Relaxed structures from a DFT study of O3 adsorbed on hydroxylated monoclinic HfO2(-111), with 2.3 terminal OH, 2.3 bridging OH and 2.3 H2O per nm²

They can include metastable forms and reference structures, such as a clean host or a free molecule. Learned potentials proposed many of the starting structures, and made any amorphous part.

A slab (H24Hf36O87), relaxed in r2SCAN+rVV10 with the first 54 atoms held:
147
Lattice="11.8704 0 0 -4.9449 11.0328 0 0 0 28" pbc="T T F"
H 5.781 0.335 5.001
H 0.175 4.016 5.002
H 6.436 7.677 5
H 2.74 1.61 5.149
H 3.403 8.965 5.148
O 3.085 2.509 5.249
H 2.27 3.106 5.204
H 9.008 5.277 5.155
O -2.521 6.178 5.25
H 8.532 6.772 5.204
O 3.746 9.864 5.249
H 2.93 10.46 5.204
O 6.57 0.337 5.549
O 0.965 4.016 5.55
O 7.226 7.679 5.548
H 7.351 2.435 5.778
H 1.745 6.111 5.779
H -3.86 9.795 5.774
O 7.866 3.129 6.224
O 2.26 6.805 6.224
O -3.345 10.486 6.223
O 10.631 0.476 6.784
O 5.026 4.154 6.785
O -0.58 7.831 6.784
O 4.208 0.469 6.934
O -1.397 4.146 6.936
O 4.867 7.824 6.936
Hf 9.511 2.274 7.338
Hf 3.906 5.952 7.338
Hf -1.699 9.63 7.337
Hf 3.778 2.548 7.42
Hf -1.828 6.225 7.42
Hf 4.438 9.903 7.42
O 8.237 0.675 7.487
O 2.632 4.353 7.487
O -2.974 8.031 7.483
Hf 6.253 0.118 7.598
O 1.75 1.951 7.561
Hf 0.649 3.796 7.598
O 8.016 5.628 7.565
Hf 6.913 7.473 7.598
O 2.41 9.307 7.561
Hf 0.501 0.396 7.899
Hf 6.766 4.074 7.9
Hf 1.161 7.751 7.899
O 5.815 2.093 8.199
O 0.21 5.771 8.199
O 6.476 9.449 8.198
O -0.583 2.231 8.48
O 5.682 5.909 8.48
O 0.077 9.586 8.479
O 8.479 3.11 8.806
O 2.873 6.789 8.806
O -2.731 10.466 8.805
O 3.736 2.845 9.458
O -1.864 6.527 9.46
O 4.397 10.197 9.458
O 6.617 0.158 9.836
O 1.015 3.844 9.842
O 7.276 7.517 9.841
O 0.204 0.291 10.02
O 6.468 3.973 10.024
O 0.866 7.645 10.022
Hf 5.463 1.993 10.357
Hf -0.144 5.673 10.36
Hf 6.124 9.348 10.358
O 4.206 0.412 10.608
Hf -0.265 2.292 10.615
O -1.399 4.093 10.603
Hf 5.998 5.974 10.642
O 4.866 7.769 10.613
Hf 0.394 9.645 10.615
O 9.647 1.683 10.809
Hf 8.508 3.488 10.806
O 4.038 5.36 10.817
Hf 2.911 7.162 10.814
O -1.565 9.037 10.809
Hf -2.702 10.837 10.81
Hf 8.393 0.104 11.032
Hf 2.788 3.775 11.037
Hf -2.821 7.458 11.038
O 1.772 1.8 11.393
O 8.039 5.487 11.389
O 2.429 9.156 11.397
O 7.231 1.94 11.562
O 1.631 5.619 11.589
O -3.98 9.292 11.574
O 4.511 2.922 11.935
O -1.088 6.606 11.942
O 5.178 10.284 11.934
O -0.247 2.642 12.624
O 0.404 9.984 12.632
O 6.008 6.31 12.66
O 8.836 3.537 12.933
O -2.377 10.891 12.944
O 3.239 7.229 12.968
O 8.032 0.01 13.166
O 2.425 3.666 13.179
O -3.169 7.356 13.186
Hf 1.482 1.7 13.521
Hf 7.743 5.374 13.515
Hf 2.131 9.059 13.518
O 0.238 0.141 13.85
Hf 7.592 1.965 13.793
Hf 1.994 5.639 13.791
Hf -3.616 9.316 13.813
O 5.606 1.401 13.895
O 6.502 3.802 13.851
O 0.009 5.09 13.904
O 0.9 7.484 13.89
O 6.265 8.768 13.935
Hf 4.473 3.214 13.965
Hf -1.136 6.898 13.969
Hf 5.14 10.607 13.959
Hf -1.273 3.501 14.089
Hf -0.617 10.851 14.099
Hf 4.984 7.191 14.175
O 9.635 1.627 14.477
O 4.023 5.263 14.46
O -1.566 8.967 14.485
O 3.221 1.621 14.638
O -2.374 5.299 14.625
O 3.879 9.052 14.6
O 0.378 2.645 15.19
O 6.716 6.286 15.171
O 1.052 10.021 15.195
H 0.889 3.362 15.613
H 1.565 10.735 15.616
H 7.209 6.944 15.685
O 7.263 1.684 15.84
O 1.658 5.195 15.854
O -3.921 9.12 15.861
H 5.963 2.636 16.197
O 5.168 3.255 16.153
H 5.544 4.144 16.233
O -0.466 6.896 16.182
O 2.572 7.471 16.218
H 6.62 10.021 16.204
O 5.81 10.62 16.154
H 11.104 0.483 16.261
H 2.471 5.046 16.348
H 0.278 6.246 16.261
H -0.044 7.762 16.285
H 8.056 1.68 16.383
H -3.128 9.125 16.404
O 4.722 7.315 16.506
O 3.543 7.54 17.018

A slab (H24Hf36O87), relaxed in r2SCAN+rVV10 with the first 54 atoms held:
147
Lattice="11.8704 0 0 -4.9449 11.0328 0 0 0 28" pbc="T T F"
H 5.781 0.335 5.001
H 0.175 4.016 5.002
H 6.436 7.677 5
H 2.74 1.61 5.149
H 3.403 8.965 5.148
O 3.085 2.509 5.249
H 2.27 3.106 5.204
H 9.008 5.277 5.155
O -2.521 6.178 5.25
H 8.532 6.772 5.204
O 3.746 9.864 5.249
H 2.93 10.46 5.204
O 6.57 0.337 5.549
O 0.965 4.016 5.55
O 7.226 7.679 5.548
H 7.351 2.435 5.778
H 1.745 6.111 5.779
H -3.86 9.795 5.774
O 7.866 3.129 6.224
O 2.26 6.805 6.224
O -3.345 10.486 6.223
O 10.631 0.476 6.784
O 5.026 4.154 6.785
O -0.58 7.831 6.784
O 4.208 0.469 6.934
O -1.397 4.146 6.936
O 4.867 7.824 6.936
Hf 9.511 2.274 7.338
Hf 3.906 5.952 7.338
Hf -1.699 9.63 7.337
Hf 3.778 2.548 7.42
Hf -1.828 6.225 7.42
Hf 4.438 9.903 7.42
O 8.237 0.675 7.487
O 2.632 4.353 7.487
O -2.974 8.031 7.483
Hf 6.253 0.118 7.598
O 1.75 1.951 7.561
Hf 0.649 3.796 7.598
O 8.016 5.628 7.565
Hf 6.913 7.473 7.598
O 2.41 9.307 7.561
Hf 0.501 0.396 7.899
Hf 6.766 4.074 7.9
Hf 1.161 7.751 7.899
O 5.815 2.093 8.199
O 0.21 5.771 8.199
O 6.476 9.449 8.198
O -0.583 2.231 8.48
O 5.682 5.909 8.48
O 0.077 9.586 8.479
O 8.479 3.11 8.806
O 2.873 6.789 8.806
O -2.731 10.466 8.805
O 3.736 2.844 9.458
O -1.864 6.526 9.46
O 4.397 10.196 9.458
O 6.617 0.157 9.837
O 1.015 3.844 9.842
O 7.276 7.517 9.842
O 0.204 0.29 10.02
O 6.468 3.972 10.024
O 0.866 7.644 10.023
Hf 5.463 1.993 10.357
Hf -0.144 5.673 10.36
Hf 6.124 9.348 10.358
O 4.206 0.411 10.609
Hf -0.265 2.291 10.615
O -1.399 4.092 10.604
Hf 5.997 5.973 10.642
O 4.866 7.768 10.613
Hf 0.394 9.645 10.615
O 9.646 1.683 10.809
Hf 8.507 3.488 10.806
O 4.037 5.359 10.817
Hf 2.91 7.162 10.814
O -1.565 9.036 10.809
Hf -2.702 10.836 10.81
Hf 8.393 0.103 11.032
Hf 2.788 3.774 11.036
Hf -2.821 7.457 11.039
O 1.771 1.8 11.393
O 8.039 5.486 11.389
O 2.429 9.155 11.398
O 7.231 1.939 11.563
O 1.63 5.619 11.589
O -3.98 9.291 11.574
O 4.511 2.922 11.934
O -1.088 6.605 11.942
O 5.178 10.284 11.934
O -0.248 2.64 12.625
O 0.404 9.981 12.632
O 6.007 6.306 12.66
O 8.835 3.535 12.934
O -2.377 10.89 12.944
O 3.238 7.228 12.969
O 8.032 0.009 13.167
O 2.425 3.665 13.18
O -3.169 7.355 13.185
Hf 1.482 1.698 13.522
Hf 7.742 5.372 13.515
Hf 2.131 9.057 13.519
Hf 7.591 1.963 13.794
Hf 1.994 5.637 13.791
Hf -3.617 9.314 13.812
O 0.238 0.139 13.852
O 5.605 1.399 13.894
O 6.502 3.8 13.856
O 0.009 5.088 13.906
O 0.899 7.482 13.891
O 6.265 8.766 13.932
Hf 4.471 3.212 13.964
Hf -1.136 6.896 13.969
Hf 5.139 10.605 13.96
Hf -1.274 3.499 14.089
Hf -0.617 10.849 14.1
Hf 4.984 7.19 14.175
O 9.634 1.625 14.479
O 4.022 5.261 14.459
O -1.568 8.966 14.486
O 3.221 1.62 14.638
O -2.374 5.297 14.626
O 3.879 9.049 14.601
O 0.378 2.643 15.191
O 6.716 6.286 15.17
O 1.051 10.02 15.195
H 0.889 3.36 15.613
H 1.564 10.736 15.614
H 7.208 6.945 15.685
O 7.261 1.678 15.84
O 1.661 5.194 15.855
O -3.924 9.117 15.861
H 5.96 2.635 16.198
O 5.162 3.249 16.154
H 5.534 4.139 16.239
O -0.47 6.895 16.183
O 2.568 7.467 16.218
H 6.619 10.013 16.202
O 5.808 10.611 16.153
H 11.1 0.475 16.267
H 2.476 5.042 16.344
H 0.274 6.246 16.264
H -0.05 7.761 16.288
H 8.056 1.675 16.381
H -3.131 9.124 16.404
O 4.718 7.303 16.504
O 3.539 7.531 17.018

A slab (H24Hf36O87), relaxed in r2SCAN+rVV10 with the first 54 atoms held:
147
Lattice="11.8704 0 0 -4.9449 11.0328 0 0 0 28" pbc="T T F"
H 5.781 0.335 5.001
H 0.175 4.016 5.002
H 6.436 7.677 5
H 2.74 1.61 5.149
H 3.403 8.965 5.148
O 3.085 2.509 5.249
H 2.27 3.106 5.204
H 9.008 5.277 5.155
O -2.521 6.178 5.25
H 8.532 6.772 5.204
O 3.746 9.864 5.249
H 2.93 10.46 5.204
O 6.57 0.337 5.549
O 0.965 4.016 5.55
O 7.226 7.679 5.548
H 7.351 2.435 5.778
H 1.745 6.111 5.779
H -3.86 9.795 5.774
O 7.866 3.129 6.224
O 2.26 6.805 6.224
O -3.345 10.486 6.223
O 10.631 0.476 6.784
O 5.026 4.154 6.785
O -0.58 7.831 6.784
O 4.208 0.469 6.934
O -1.397 4.146 6.936
O 4.867 7.824 6.936
Hf 9.511 2.274 7.338
Hf 3.906 5.952 7.338
Hf -1.699 9.63 7.337
Hf 3.778 2.548 7.42
Hf -1.828 6.225 7.42
Hf 4.438 9.903 7.42
O 8.237 0.675 7.487
O 2.632 4.353 7.487
O -2.974 8.031 7.483
Hf 6.253 0.118 7.598
O 1.75 1.951 7.561
Hf 0.649 3.796 7.598
O 8.016 5.628 7.565
Hf 6.913 7.473 7.598
O 2.41 9.307 7.561
Hf 0.501 0.396 7.899
Hf 6.766 4.074 7.9
Hf 1.161 7.751 7.899
O 5.815 2.093 8.199
O 0.21 5.771 8.199
O 6.476 9.449 8.198
O -0.583 2.231 8.48
O 5.682 5.909 8.48
O 0.077 9.586 8.479
O 8.479 3.11 8.806
O 2.873 6.789 8.806
O -2.731 10.466 8.805
O 3.739 2.848 9.457
O -1.866 6.53 9.46
O 4.399 10.2 9.459
O 6.62 0.158 9.837
O 1.014 3.842 9.839
O 7.277 7.517 9.842
O 0.203 0.291 10.02
O 6.47 3.973 10.025
O 0.866 7.647 10.021
Hf 5.464 1.992 10.356
Hf -0.145 5.674 10.359
Hf 6.124 9.348 10.358
O 4.207 0.412 10.601
Hf -0.265 2.292 10.615
O -1.401 4.093 10.597
Hf 5.998 5.976 10.644
O 4.867 7.768 10.608
Hf 0.396 9.646 10.616
O 9.648 1.682 10.816
Hf 8.508 3.487 10.806
O 4.041 5.361 10.822
Hf 2.91 7.163 10.814
O -1.563 9.038 10.814
Hf -2.701 10.839 10.807
Hf 8.394 0.1 11.035
Hf 2.788 3.777 11.034
Hf -2.819 7.459 11.04
O 1.773 1.802 11.388
O 8.036 5.487 11.395
O 2.432 9.156 11.398
O 7.233 1.938 11.566
O 1.631 5.622 11.574
O -3.978 9.293 11.571
O 4.511 2.917 11.934
O -1.095 6.604 11.939
O 5.171 10.269 11.94
O -0.242 2.655 12.622
O 0.417 10 12.629
O 6.015 6.326 12.665
O 8.837 3.545 12.934
O -2.37 10.897 12.939
O 3.25 7.231 12.973
O 8.037 0.006 13.177
O 2.424 3.667 13.176
O -3.174 7.359 13.196
Hf 1.483 1.703 13.514
Hf 7.743 5.374 13.516
Hf 2.138 9.061 13.522
O 0.23 0.149 13.804
Hf 7.598 1.968 13.795
Hf 1.989 5.64 13.789
Hf -3.605 9.331 13.803
O 5.615 1.401 13.902
O 6.505 3.805 13.853
O 0.006 5.091 13.891
O 0.902 7.494 13.858
Hf 4.473 3.207 13.963
Hf -1.134 6.903 13.971
O 6.28 8.774 13.959
Hf 5.138 10.602 13.966
Hf -1.27 3.51 14.088
Hf -0.61 10.852 14.098
Hf 4.992 7.209 14.179
O 4.04 5.251 14.425
O 9.64 1.631 14.468
O -1.557 8.967 14.467
O 3.222 1.618 14.633
O 9.49 5.302 14.631
O 3.878 9.036 14.637
O 0.38 2.647 15.192
O 6.688 6.28 15.211
O 1.047 10.009 15.201
H 0.899 3.344 15.633
H 1.564 10.715 15.628
H 7.217 6.937 15.687
O 7.275 1.698 15.843
O 1.658 5.359 15.83
O -3.864 9.28 15.861
O 5.854 10.722 16.136
H 11.102 0.607 16.203
H 5.97 2.644 16.195
O 5.168 3.253 16.15
H 5.535 4.146 16.226
H 0.369 6.293 16.178
O -0.437 6.904 16.15
H 6.697 10.164 16.188
H -0.076 7.796 16.259
H 8.068 1.695 16.386
H 2.44 5.415 16.387
O 4.099 6.886 16.357
H -3.065 9.279 16.392
O 5.705 8.143 17.092
O 4.732 7.408 17.372

A slab (H24Hf36O87), relaxed in r2SCAN+rVV10 with the first 54 atoms held:
147
Lattice="11.8704 0 0 -4.9449 11.0328 0 0 0 28" pbc="T T F"
H 5.781 0.335 5.001
H 0.175 4.016 5.002
H 6.436 7.677 5
H 2.74 1.61 5.149
H 3.403 8.965 5.148
O 3.085 2.509 5.249
H 2.27 3.106 5.204
H 9.008 5.277 5.155
O -2.521 6.178 5.25
H 8.532 6.772 5.204
O 3.746 9.864 5.249
H 2.93 10.46 5.204
O 6.57 0.337 5.549
O 0.965 4.016 5.55
O 7.226 7.679 5.548
H 7.351 2.435 5.778
H 1.745 6.111 5.779
H -3.86 9.795 5.774
O 7.866 3.129 6.224
O 2.26 6.805 6.224
O -3.345 10.486 6.223
O 10.631 0.476 6.784
O 5.026 4.154 6.785
O -0.58 7.831 6.784
O 4.208 0.469 6.934
O -1.397 4.146 6.936
O 4.867 7.824 6.936
Hf 9.511 2.274 7.338
Hf 3.906 5.952 7.338
Hf -1.699 9.63 7.337
Hf 3.778 2.548 7.42
Hf -1.828 6.225 7.42
Hf 4.438 9.903 7.42
O 8.237 0.675 7.487
O 2.632 4.353 7.487
O -2.974 8.031 7.483
Hf 6.253 0.118 7.598
O 1.75 1.951 7.561
Hf 0.649 3.796 7.598
O 8.016 5.628 7.565
Hf 6.913 7.473 7.598
O 2.41 9.307 7.561
Hf 0.501 0.396 7.899
Hf 6.766 4.074 7.9
Hf 1.161 7.751 7.899
O 5.815 2.093 8.199
O 0.21 5.771 8.199
O 6.476 9.449 8.198
O -0.583 2.231 8.48
O 5.682 5.909 8.48
O 0.077 9.586 8.479
O 8.479 3.11 8.806
O 2.873 6.789 8.806
O -2.731 10.466 8.805
O 3.737 2.846 9.458
O -1.866 6.527 9.461
O 4.399 10.2 9.458
O 6.619 0.159 9.836
O 1.015 3.84 9.84
O 7.278 7.517 9.843
O 0.205 0.291 10.021
O 6.469 3.973 10.024
O 0.866 7.646 10.022
Hf 5.464 1.993 10.356
Hf -0.144 5.673 10.36
Hf 6.124 9.348 10.359
O 4.206 0.412 10.602
Hf -0.265 2.292 10.616
O -1.399 4.093 10.602
Hf 5.998 5.974 10.641
O 4.866 7.769 10.61
Hf 0.394 9.646 10.614
O 9.648 1.685 10.811
Hf 8.508 3.489 10.808
O 4.039 5.359 10.817
Hf 2.909 7.161 10.812
O -1.564 9.036 10.812
Hf -2.701 10.837 10.809
Hf 8.394 0.105 11.032
Hf 2.788 3.775 11.037
Hf -2.819 7.456 11.042
O 1.771 1.8 11.395
O 8.038 5.486 11.396
O 2.432 9.158 11.393
O 7.232 1.941 11.564
O 1.628 5.617 11.577
O -3.979 9.292 11.575
O 4.511 2.917 11.935
O -1.088 6.601 11.945
O 5.177 10.284 11.936
O -0.245 2.649 12.629
O 0.408 9.993 12.628
O 6.01 6.315 12.656
O 8.837 3.539 12.937
O -2.374 10.89 12.942
O 3.238 7.223 12.962
O 8.035 0.013 13.17
O 2.428 3.668 13.183
O -3.167 7.357 13.191
Hf 1.482 1.698 13.522
Hf 7.739 5.377 13.522
Hf 2.139 9.062 13.512
Hf 7.597 1.968 13.799
Hf 1.989 5.643 13.789
Hf -3.612 9.32 13.809
O 0.238 0.142 13.853
O 5.612 1.399 13.9
O 6.503 3.803 13.856
O 0.012 5.091 13.919
O 0.902 7.495 13.871
O 6.271 8.772 13.929
Hf 4.477 3.201 13.965
Hf -1.133 6.901 13.978
Hf 5.133 10.6 13.963
Hf -1.273 3.502 14.096
Hf -0.613 10.847 14.1
Hf 4.99 7.21 14.165
O 4.037 5.259 14.426
O 9.639 1.627 14.482
O -1.568 8.972 14.489
O 3.223 1.613 14.634
O 9.494 5.3 14.629
O 3.878 9.031 14.601
O 0.385 2.649 15.196
O 6.696 6.305 15.182
O 1.054 10.008 15.197
H 0.902 3.346 15.637
H 1.566 10.718 15.625
H 7.195 6.972 15.682
O 7.267 1.703 15.845
O 1.71 5.395 15.851
O -3.929 9.112 15.86
H 5.96 2.642 16.2
O 5.146 3.236 16.154
H 0.358 6.321 16.226
O -0.446 6.917 16.168
H 6.63 10.015 16.195
O 5.809 10.603 16.153
H 11.088 0.47 16.275
H 5.479 4.135 16.288
H -0.098 7.813 16.285
H 8.057 1.704 16.393
H 2.504 5.301 16.387
O 4.313 6.867 16.406
H -3.139 9.122 16.407
O 3.443 7.721 16.909
O 2.737 7.272 17.833
